Relaxed structures from a DFT study of a regular Hf-O bond near the interface of HfO2 on Si(001)

They can include metastable forms and reference structures, such as a clean host or a free molecule. Learned potentials proposed many of the starting structures, and made any amorphous part.

A reaction's end (H6Hf39O90Si104), relaxed in HSE06:
239
Lattice="10.8885 0 0 0 10.8885 0 -0.3885 -0.5417 31.6355" pbc="T T T"
O 1.275 9.302 0.191
O 1.149 4.098 0.317
Si 7.609 8.366 0.407
Si 0.139 10.464 0.414
Si 5.336 10.694 0.436
Si 2.385 3.052 0.559
Si 5.802 4.952 0.745
Si 10.848 5.163 0.674
Si 2.352 8.19 0.711
Si 7.406 3.157 0.773
Si 1.212 1.288 1.691
Si 9.295 9.462 1.702
Si 6.497 1.309 1.864
Si 9.269 4.005 1.935
Si 3.943 4.084 1.946
Si 6.66 6.774 1.912
Si 3.892 9.48 1.88
Si 1.109 6.715 1.995
Si 7.972 -0.052 3.119
Si 10.684 2.569 3.143
Si 2.511 -0.019 3.182
Si 5.234 8.095 3.231
Si 10.582 8.121 3.206
Si 5.172 2.625 3.293
Si 2.548 5.407 3.291
Si 8.007 5.44 3.303
Si 9.31 1.273 4.541
Si 1.14 3.977 4.528
Si 1.111 9.487 4.52
Si 6.617 9.482 4.525
Si 3.826 1.278 4.63
Si 6.581 4.029 4.575
Si 3.868 6.774 4.631
Si 9.335 6.772 4.657
Si 5.237 -0.085 5.914
Si 10.646 -0.078 5.918
Si 2.463 2.647 5.942
Si 7.951 2.648 5.902
Si 10.703 5.356 5.921
Si 2.462 8.128 5.92
Si 7.929 8.129 5.938
Si 5.215 5.374 5.952
Si 1.103 1.288 7.282
Si 6.58 1.287 7.276
Si 3.831 4.004 7.292
Si 9.309 4.011 7.259
Si 1.143 6.726 7.296
Si 6.577 6.757 7.282
Si 3.854 9.458 7.266
Si 9.291 9.463 7.301
Si 2.487 -0.072 8.604
Si 5.198 2.635 8.632
Si 10.643 2.653 8.635
Si 7.95 5.385 8.6
Si 5.188 8.084 8.634
Si 10.64 8.077 8.639
Si 7.92 -0.077 8.656
Si 2.484 5.356 8.666
Si 6.566 4.042 9.933
Si 3.818 1.27 9.992
Si 9.283 1.303 9.988
Si 1.1 3.995 10.027
Si 3.866 6.702 10.005
Si 9.287 6.711 10.01
Si 1.145 9.443 9.954
Si 6.535 9.441 10.005
Si 10.676 -0.074 11.289
Si 7.908 2.706 11.286
Si 7.866 8.029 11.346
Si 2.48 8.061 11.31
Si 5.156 -0.093 11.361
Si 2.467 2.621 11.371
Si 5.227 5.338 11.364
Si 10.636 5.36 11.4
Si 6.498 1.397 12.598
Si 9.28 9.437 12.555
Si 1.1 1.254 12.733
Si 3.855 3.974 12.711
Si 9.207 4.024 12.738
Si 1.175 6.713 12.717
Si 3.814 9.367 12.711
Si 6.541 6.671 12.798
Si 7.914 0.006 13.75
Si 10.597 8.078 13.936
Si 10.594 2.662 14.032
Si 2.445 -0.185 14.056
Si 5.168 2.627 14.127
Si 2.577 5.348 14.097
Si 5.145 8.02 14.135
Si 7.869 5.313 14.231
Si 6.627 9.558 15.095
Si 9.155 1.274 15.254
Si 3.858 1.087 15.401
Si 1.095 4.007 15.352
Si 9.372 6.721 15.412
Si 1.046 9.347 15.382
Si 6.441 3.97 15.666
Si 3.875 6.653 15.674
H 3.717 3.71 16.341
Si 8.098 8.393 16.405
Si 10.32 -0.275 16.521
Si 2.633 2.692 16.519
Si 1.913 7.553 16.626
Si 5.493 -0.061 16.697
Si 7.609 2.252 16.745
Si 0.268 5.796 16.661
O 9.172 9.515 17.172
O 6.54 1.088 17.268
Si 5.2 5.308 17.313
O 6.926 7.84 17.327
H 8.331 2.762 17.934
O 10.636 0.436 17.973
H 2.073 7.963 18.043
O 4.96 9.912 17.951
O 2.306 2.361 18.095
H 3.14 4.692 18.171
O 0.009 5.361 18.192
O 4.069 4.518 18.345
O 6.067 5.88 18.582
Hf 6.062 8.069 19.118
Hf 9.304 10.273 19.299
Hf 1.076 1.454 19.422
O 7.82 9.004 19.45
O 1.744 10.358 19.52
O 3.977 7.927 19.602
Hf 3.74 10.056 19.711
O 10.627 2.861 19.784
O 8.14 0.921 19.892
O 4.393 1.131 19.94
O 8.687 6.209 19.912
Hf 10.184 4.886 19.984
O 6.059 3.074 20.092
Hf 4.036 3.253 20.261
O 10.208 8.801 20.295
O 2.54 4.626 20.549
Hf 6.929 5.031 20.517
O 5.568 9.788 20.609
O 8.583 3.82 20.676
O 10.56 0.425 20.756
Hf 6.307 0.961 20.788
O 6.621 7.2 20.842
O 2.168 2.052 21.025
O 4.9 5.131 21.108
Hf 3.399 6.675 21.181
Hf 8.498 7.913 21.224
Hf 9.284 2.041 21.383
Hf 0.915 9.629 21.476
O 0.4 5.321 21.569
O 1.578 7.695 21.605
O 2.992 10.136 21.631
O 7.697 9.92 21.92
O 7.388 1.968 22.209
O 4.109 2.938 22.297
Hf 1.724 3.862 22.315
O 4.471 7.749 22.354
O 9.202 6.388 22.472
O -0.154 2.858 22.561
O 6.976 4.968 22.559
O 5.307 0.509 22.651
Hf 3.264 0.91 22.753
O 10.225 8.769 22.833
Hf 5.792 9.148 22.772
O 3.104 5.498 22.973
Hf 0.223 6.807 23.029
O 1.12 -0.215 23.277
Hf 5.08 4.579 23.268
O 7.503 8.015 23.314
O 9.303 0.807 23.411
O 2.094 2.289 23.677
Hf 8.684 9.803 23.753
Hf 0.27 1.52 24.101
Hf 6.833 1.535 24.118
O 0.929 5.086 24.089
Hf 7.907 6.054 24.064
O 1.686 7.771 24.373
O 6.742 10.405 24.44
O 3.362 -0.217 24.495
O 6.035 3.287 24.456
O 5.797 6.041 24.549
O 5.05 8.634 24.776
O 10.001 6.693 24.877
Hf 2.674 6.042 24.985
O 3.727 4.293 25.119
O 8.615 4.458 25.261
Hf 1.714 9.624 25.278
O 5.176 1.366 25.611
O 0.312 2.899 25.559
O 8.911 9.643 25.739
O 0.787 0.447 25.805
O 8.04 1.544 25.79
Hf -0.304 4.841 25.802
O 7.718 7.07 25.896
Hf 4.835 10.307 25.91
Hf 5.743 7.298 26.129
Hf 4.446 3.033 26.42
O 3.723 6.884 26.515
O 1.481 5.706 26.585
Hf 9.478 7.803 26.604
O 0.4 8.768 26.747
O 3.106 9.541 26.791
Hf 7.868 3.312 26.883
O 6.005 4.195 26.945
O 6.276 9.222 27.081
Hf 8.074 -0.118 27.349
Hf 0.545 1.859 27.375
O 2.579 2.722 27.362
O 9.848 3.42 27.383
O 9.969 6.025 27.546
O 9.884 0.531 27.882
O 4.565 0.334 27.964
O 7.165 1.709 28.057
O 6.17 6.747 28.141
Hf 2.424 6.7 28.16
O 8.969 8.937 28.241
O 1.493 0.253 28.57
O 3.751 5.296 28.685
Hf -0.011 9.757 28.711
O 4.793 2.956 28.806
O 7.889 4.338 28.768
Hf 3.173 9.966 28.819
Hf 5.922 4.9 28.918
Hf 10.173 4.654 29.046
O 1.691 8.498 29.015
O 0.605 3.009 29.101
O 6.983 -0.443 29.225
Hf 2.58 3.638 29.18
O 1.286 5.391 29.22
O 4.386 8.426 29.226
Hf 6.37 8.492 29.203
Hf 5.703 1.175 29.303
O 7.469 7.351 30.519
O 10.239 10.266 30.534
O 4.439 -0.047 30.647
O 2.783 2.444 30.777
O 5.37 4.841 30.826
H 7.235 2.279 30.928
O 9.798 5.122 30.933
H 2.616 6.97 31.194
O 6.064 9.002 31.603
